Relaxed point defects in W35C37 (P-6m2)

Each is one defect in a periodic cell, named by the atoms that it adds and removes. Nearby atoms may have rearranged, and its site needn't be the most stable one. Unless it was free, the lattice is the bulk crystal's, which may come from another functional.

One interstitial H atom (C148HW140), relaxed in r2SCAN with the lattice free:
289
Lattice="2.9176 5.0535 0 2.9176 -5.0535 0 0 0 -101.5479" pbc="T T T"
C 2.918 -3.37 -100.122
C 1.46 -0.844 -100.122
C 4.377 -0.844 -100.122
C 2.918 1.683 -100.122
W 1.46 -2.528 -98.706
W 0.001 -0.001 -98.706
W 2.918 -0.001 -98.706
W 1.46 2.525 -98.706
C 2.918 -3.37 -97.289
C 1.46 -0.844 -97.289
C 4.377 -0.844 -97.289
C 2.918 1.683 -97.289
W 1.46 -2.528 -95.873
W 0.001 -0.001 -95.873
W 2.918 -0.001 -95.873
W 1.46 2.525 -95.873
C 2.918 -3.37 -94.456
C 1.46 -0.844 -94.456
C 4.377 -0.844 -94.456
C 2.918 1.683 -94.456
W 1.46 -2.528 -93.041
W 0.001 -0.001 -93.041
W 2.918 -0.001 -93.041
W 1.46 2.525 -93.041
C 2.918 -3.37 -91.622
C 1.46 -0.844 -91.622
C 4.377 -0.844 -91.622
C 2.918 1.683 -91.622
W 1.46 -2.528 -90.208
W 0.001 -0.001 -90.208
W 2.918 -0.001 -90.208
W 1.46 2.525 -90.208
C 2.918 -3.37 -88.788
C 1.46 -0.844 -88.788
C 4.377 -0.844 -88.788
C 2.918 1.683 -88.788
W 1.46 -2.528 -87.375
W 0.001 -0.001 -87.375
W 2.918 -0.001 -87.375
W 1.46 2.525 -87.375
C 2.918 -3.37 -85.955
C 1.46 -0.844 -85.955
C 4.377 -0.844 -85.955
C 2.918 1.683 -85.955
W 1.46 -2.528 -84.54
W 0.001 -0.001 -84.54
W 2.918 -0.001 -84.54
W 1.46 2.525 -84.54
C 2.918 -3.37 -83.12
C 1.46 -0.844 -83.12
C 4.377 -0.844 -83.12
C 2.918 1.683 -83.12
W 1.46 -2.528 -81.699
W 0.001 -0.001 -81.699
W 2.918 -0.001 -81.699
W 1.46 2.525 -81.699
C 2.918 -3.37 -80.304
C 1.46 -0.844 -80.304
C 4.377 -0.844 -80.304
C 2.918 1.683 -80.304
W 1.46 -2.528 -78.884
W 0.001 -0.001 -78.884
W 2.918 -0.001 -78.884
W 1.46 2.525 -78.884
C 2.918 -3.37 -77.544
C 1.46 -0.844 -77.544
C 4.377 -0.844 -77.544
C 2.918 1.683 -77.544
C 2.918 -3.37 -76.2
C 1.46 -0.844 -76.2
C 4.377 -0.844 -76.2
C 2.918 1.683 -76.2
W 1.46 -2.528 -74.86
W 0.001 -0.001 -74.86
W 2.918 -0.001 -74.86
W 1.46 2.525 -74.86
C 2.918 -3.37 -73.439
C 1.46 -0.844 -73.439
C 4.377 -0.844 -73.439
C 2.918 1.683 -73.439
W 1.46 -2.528 -72.045
W 0.001 -0.001 -72.045
W 2.918 -0.001 -72.045
W 1.46 2.525 -72.045
C 2.918 -3.37 -70.623
C 1.46 -0.844 -70.623
C 4.377 -0.844 -70.623
C 2.918 1.683 -70.623
W 1.46 -2.528 -69.203
W 0.001 -0.001 -69.203
W 2.918 -0.001 -69.203
W 1.46 2.525 -69.203
C 2.918 -3.37 -67.789
C 1.46 -0.844 -67.789
C 4.377 -0.844 -67.789
C 2.918 1.683 -67.789
W 1.46 -2.528 -66.369
W 0.001 -0.001 -66.369
W 2.918 -0.001 -66.369
W 1.46 2.525 -66.369
C 2.918 -3.37 -64.955
C 1.46 -0.844 -64.955
C 4.377 -0.844 -64.955
C 2.918 1.683 -64.955
W 1.46 -2.528 -63.536
W 0.001 -0.001 -63.536
W 2.918 -0.001 -63.536
W 1.46 2.525 -63.536
C 2.918 -3.37 -62.122
C 1.46 -0.844 -62.122
C 4.377 -0.844 -62.122
C 2.918 1.683 -62.122
W 1.46 -2.528 -60.703
W 0.001 -0.001 -60.703
W 2.918 -0.001 -60.703
W 1.46 2.525 -60.703
C 2.918 -3.37 -59.288
C 1.46 -0.844 -59.288
C 4.377 -0.844 -59.288
C 2.918 1.683 -59.288
W 1.46 -2.528 -57.871
W 0.001 -0.001 -57.871
W 2.918 -0.001 -57.871
W 1.46 2.525 -57.871
C 2.918 -3.37 -56.455
C 1.46 -0.844 -56.455
C 4.377 -0.844 -56.455
C 2.918 1.683 -56.455
W 1.46 -2.528 -55.038
W 0.001 -0.001 -55.038
W 2.918 -0.001 -55.038
W 1.46 2.525 -55.038
C 2.918 -3.37 -53.622
C 1.46 -0.844 -53.622
C 4.377 -0.844 -53.622
C 2.918 1.683 -53.622
W 1.46 -2.528 -52.205
W 0.001 -0.001 -52.205
W 2.918 -0.001 -52.205
W 1.46 2.525 -52.205
C 2.918 -3.37 -50.789
C 1.46 -0.844 -50.789
C 4.377 -0.844 -50.789
C 2.918 1.683 -50.789
W 1.46 -2.528 -49.372
W 0.001 -0.001 -49.372
W 2.918 -0.001 -49.372
W 1.46 2.525 -49.372
C 2.918 -3.37 -47.956
C 1.46 -0.844 -47.956
C 4.377 -0.844 -47.956
C 2.918 1.683 -47.956
W 1.46 -2.528 -46.54
W 0.001 -0.001 -46.54
W 2.918 -0.001 -46.54
W 1.46 2.525 -46.54
C 2.918 -3.37 -45.123
C 1.46 -0.844 -45.123
C 4.377 -0.844 -45.123
C 2.918 1.683 -45.123
W 1.46 -2.528 -43.707
W 0.001 -0.001 -43.707
W 2.918 -0.001 -43.707
W 1.46 2.525 -43.707
C 2.918 -3.37 -42.29
C 1.46 -0.844 -42.29
C 4.377 -0.844 -42.29
C 2.918 1.683 -42.29
W 1.46 -2.528 -40.874
W 0.001 -0.001 -40.874
W 2.918 -0.001 -40.874
W 1.46 2.525 -40.874
C 2.918 -3.37 -39.456
C 1.46 -0.844 -39.456
C 4.377 -0.844 -39.456
C 2.918 1.683 -39.456
W 1.46 -2.528 -38.041
W 0.001 -0.001 -38.041
W 2.918 -0.001 -38.041
W 1.46 2.525 -38.041
C 2.918 -3.37 -36.622
C 1.46 -0.844 -36.622
C 4.377 -0.844 -36.622
C 2.918 1.683 -36.622
W 1.46 -2.528 -35.208
W 0.001 -0.001 -35.208
W 2.918 -0.001 -35.208
W 1.46 2.525 -35.208
C 2.918 -3.37 -33.789
C 1.46 -0.843 -33.789
C 4.377 -0.844 -33.789
C 2.918 1.683 -33.789
W 1.46 -2.528 -32.374
W 0.001 -0.001 -32.374
W 2.918 -0.001 -32.374
W 1.46 2.525 -32.374
C 2.919 -3.37 -30.955
C 1.46 -0.843 -30.955
C 4.377 -0.844 -30.954
C 2.918 1.683 -30.955
W 1.46 -2.528 -29.532
W 0.001 -0.001 -29.533
W 2.918 -0.001 -29.533
W 1.46 2.525 -29.533
C 2.917 -3.369 -28.136
C 1.46 -0.845 -28.136
C 4.377 -0.844 -28.138
C 2.92 1.684 -28.136
W 1.46 -2.528 -26.72
W 2.92 -0.002 -26.718
W 1.46 2.527 -26.718
W 2.917 5.051 -26.718
C 2.925 -3.374 -25.364
C 1.46 -0.836 -25.364
C 4.377 -0.844 -25.382
C 2.912 1.68 -25.364
C 2.908 -3.364 -24.015
C 1.46 -0.856 -24.015
C 4.377 -0.844 -24.027
C 2.929 1.689 -24.015
W 4.377 -2.485 -22.658
W 2.956 -0.023 -22.658
W 5.799 -0.023 -22.658
W 1.46 -2.528 -22.65
H 1.46 0.841 -22.352
C 2.895 -3.357 -21.218
C 1.46 -0.87 -21.218
C 4.377 -0.844 -21.231
C 2.942 1.697 -21.218
W 1.46 -2.528 -19.824
W 0.001 -0.001 -19.833
W 2.918 -0.001 -19.833
W 1.46 2.525 -19.833
C 2.921 -3.372 -18.408
C 1.46 -0.84 -18.408
C 4.377 -0.844 -18.411
C 2.915 1.681 -18.408
W 1.46 -2.528 -16.988
W 0.001 -0.001 -16.99
W 2.918 -0.001 -16.99
W 1.46 2.525 -16.99
C 2.919 -3.37 -15.574
C 1.46 -0.843 -15.574
C 4.377 -0.844 -15.573
C 2.918 1.683 -15.574
W 1.46 -2.528 -14.155
W 0.001 -0.001 -14.155
W 2.918 -0.001 -14.155
W 1.46 2.525 -14.155
C 2.918 -3.37 -12.741
C 1.46 -0.844 -12.741
C 4.377 -0.844 -12.741
C 2.918 1.683 -12.741
W 1.46 -2.528 -11.322
W 0.001 -0.001 -11.322
W 2.918 -0.001 -11.322
W 1.46 2.525 -11.322
C 2.918 -3.37 -9.907
C 1.46 -0.844 -9.907
C 4.377 -0.844 -9.907
C 2.918 1.683 -9.907
W 1.46 -2.528 -8.488
W 0.001 -0.001 -8.489
W 2.918 -0.001 -8.489
W 1.46 2.525 -8.489
C 2.918 -3.37 -7.073
C 1.46 -0.843 -7.073
C 4.377 -0.844 -7.073
C 2.918 1.683 -7.073
W 1.46 -2.528 -5.656
W 0.001 -0.001 -5.656
W 2.918 -0.001 -5.656
W 1.46 2.525 -5.656
C 2.918 -3.37 -4.24
C 1.46 -0.843 -4.24
C 4.377 -0.844 -4.24
C 2.918 1.683 -4.24
W 1.46 -2.528 -2.823
W 0.001 -0.001 -2.823
W 2.918 -0.001 -2.823
W 1.46 2.525 -2.823
C 2.918 -3.37 -1.407
C 1.46 -0.844 -1.407
C 4.377 -0.844 -1.407
C 2.918 1.683 -1.407
W 1.46 -2.528 0.01
W 0.001 -0.001 0.01
W 2.918 -0.001 0.01
W 1.46 2.525 0.01
